Relaxed surfaces of Ni2Ge (Pnma)

Miller indices refer to the conventional cell with roughly a = 5.1 Å, b = 3.8 Å, c = 7.2 Å. A slab's termination, or an adsorbate's site, needn't be the most stable one. Unless it was free, the lattice is the bulk crystal's, which may come from another functional.

A (100) slab (12 Ge and 24 Ni atoms), relaxed in r2SCAN:
36
Lattice="3.7885 0 0 0 7.189 0 0 0 28.8099" pbc="T T F"
Ni 2.841 4.989 7.266
Ge 0.947 6.278 7.585
Ge 2.841 2.705 7.723
Ni 2.841 0.354 7.942
Ni 0.947 3.987 8.465
Ni 0.947 1.558 9.043
Ni 2.841 5.648 9.637
Ni 2.841 3.121 10.124
Ge 2.841 0.763 10.298
Ge 0.947 4.44 10.723
Ni 0.947 6.767 11.033
Ni 0.947 2.125 11.608
Ni 2.841 5.061 12.136
Ni 2.841 0.446 12.661
Ge 2.841 2.777 12.908
Ge 0.947 6.367 13.326
Ni 0.947 4.025 13.576
Ni 0.947 1.468 14.157
Ni 2.841 5.721 14.653
Ni 2.841 3.164 15.234
Ge 2.841 0.822 15.484
Ge 0.947 4.412 15.902
Ni 0.947 6.743 16.149
Ni 0.947 2.128 16.674
Ni 2.841 5.064 17.202
Ni 2.841 0.422 17.776
Ge 2.841 2.749 18.087
Ge 0.947 6.426 18.512
Ni 0.947 4.068 18.686
Ni 0.947 1.541 19.173
Ni 2.841 5.631 19.767
Ni 2.841 3.202 20.345
Ni 0.947 6.835 20.867
Ge 0.947 4.484 21.087
Ge 2.841 0.911 21.225
Ni 0.947 2.2 21.544

A (210) slab (20 Ge and 40 Ni atoms), relaxed in r2SCAN:
60
Lattice="7.189 0 0 0 9.1291 0 0 0 23.1713" pbc="T T F"
Ge 0.848 2.88 6.916
Ge 2.747 7.444 6.916
Ni 1.483 0.536 7.202
Ni 2.112 5.1 7.202
Ni 3.138 2.625 7.285
Ni 0.457 7.189 7.285
Ge 6.345 0 7.468
Ge 4.439 4.564 7.468
Ni 4.018 0.149 7.657
Ni 5.725 2.333 7.692
Ni 6.766 4.714 7.657
Ni 5.059 6.898 7.692
Ge 2.746 1.407 9.165
Ni 1.506 3.642 9.206
Ge 0.848 5.972 9.165
Ni 2.089 8.207 9.206
Ni 0.377 1.255 9.282
Ni 3.218 5.819 9.282
Ni 4.067 3.376 9.575
Ni 6.717 7.94 9.575
Ni 5.075 0.993 9.828
Ge 6.393 3.237 9.779
Ni 5.709 5.557 9.828
Ge 4.391 7.801 9.779
Ge 2.793 4.539 11.195
Ge 0.802 9.103 11.195
Ni 2.116 2.234 11.304
Ni 1.479 6.798 11.304
Ni 0.449 4.389 11.449
Ni 3.145 8.953 11.449
Ni 6.74 1.9 11.722
Ni 4.044 6.464 11.722
Ni 5.073 4.055 11.867
Ni 5.71 8.62 11.867
Ge 4.396 1.75 11.977
Ge 6.387 6.315 11.977
Ni 1.48 0.732 13.343
Ni 2.114 5.296 13.343
Ge 0.796 3.052 13.392
Ge 2.798 7.617 13.392
Ni 3.122 2.913 13.596
Ni 0.472 7.478 13.596
Ni 3.971 0.469 13.89
Ni 6.812 5.034 13.89
Ge 6.341 0.317 14.006
Ni 5.683 2.646 13.965
Ge 4.443 4.882 14.006
Ni 5.1 7.211 13.965
Ni 0.423 1.575 15.514
Ni 1.464 3.956 15.48
Ni 3.171 6.139 15.514
Ni 2.13 8.52 15.48
Ge 2.75 1.724 15.704
Ge 0.844 6.289 15.704
Ni 4.051 3.664 15.886
Ni 6.732 8.228 15.886
Ni 5.077 1.189 15.969
Ni 5.706 5.753 15.969
Ge 6.341 3.409 16.256
Ge 4.442 7.974 16.256

A (013) slab (24 Ge and 48 Ni atoms), relaxed in r2SCAN:
72
Lattice="5.0921 0 0 0 13.4482 0 0 0 24.6264" pbc="T T F"
Ge 3.601 6.64 6.991
Ge 4.037 13.364 6.991
Ni 3.402 2.194 7.196
Ge 1.049 2.529 7.222
Ni 4.848 4.491 7.246
Ni 4.236 8.918 7.196
Ge 1.497 9.253 7.222
Ni 2.791 11.215 7.246
Ni 1.673 0.21 7.39
Ni 0.873 6.934 7.39
Ni 2.266 4.744 7.528
Ni 0.28 11.469 7.528
Ni 4.893 1.275 8.999
Ni 2.745 7.999 8.999
Ge 3.609 3.553 9.079
Ge 4.029 10.277 9.079
Ni 4.233 5.857 9.206
Ni 3.405 12.582 9.206
Ni 0.884 3.707 9.419
Ge 1.491 6.006 9.419
Ni 1.662 10.431 9.419
Ge 1.055 12.73 9.419
Ni 2.317 1.57 9.54
Ni 0.229 8.294 9.54
Ge 3.627 0.379 11.143
Ni 4.234 2.642 11.147
Ni 2.778 4.8 11.066
Ge 4.011 7.103 11.143
Ni 3.405 9.367 11.147
Ni 4.86 11.524 11.066
Ni 0.868 0.552 11.417
Ni 1.678 7.276 11.417
Ge 1.481 2.823 11.485
Ge 1.065 9.547 11.485
Ni 0.247 5.114 11.553
Ni 2.299 11.839 11.553
Ni 2.793 1.61 13.074
Ge 4.027 3.901 13.142
Ni 4.845 8.334 13.074
Ge 3.611 10.625 13.142
Ni 3.414 6.172 13.209
Ni 4.224 12.896 13.209
Ni 1.688 4.082 13.48
Ge 1.081 6.345 13.484
Ni 0.858 10.806 13.48
Ge 1.465 13.069 13.484
Ni 0.232 1.924 13.561
Ni 2.314 8.648 13.561
Ni 4.863 5.154 15.086
Ni 2.775 11.878 15.086
Ge 4.037 0.718 15.207
Ni 3.43 3.018 15.208
Ge 3.601 7.442 15.207
Ni 4.208 9.742 15.208
Ni 1.687 0.867 15.421
Ni 0.859 7.591 15.421
Ge 1.063 3.171 15.547
Ge 1.483 9.896 15.547
Ni 2.347 5.45 15.628
Ni 0.199 12.174 15.628
Ni 4.812 1.98 17.099
Ni 2.826 8.704 17.099
Ni 4.219 6.514 17.236
Ni 3.419 13.238 17.236
Ni 2.302 2.233 17.381
Ge 3.595 4.195 17.405
Ni 0.856 4.53 17.43
Ni 0.244 8.957 17.381
Ge 4.043 10.919 17.405
Ni 1.69 11.254 17.43
Ge 1.055 0.084 17.635
Ge 1.491 6.808 17.635
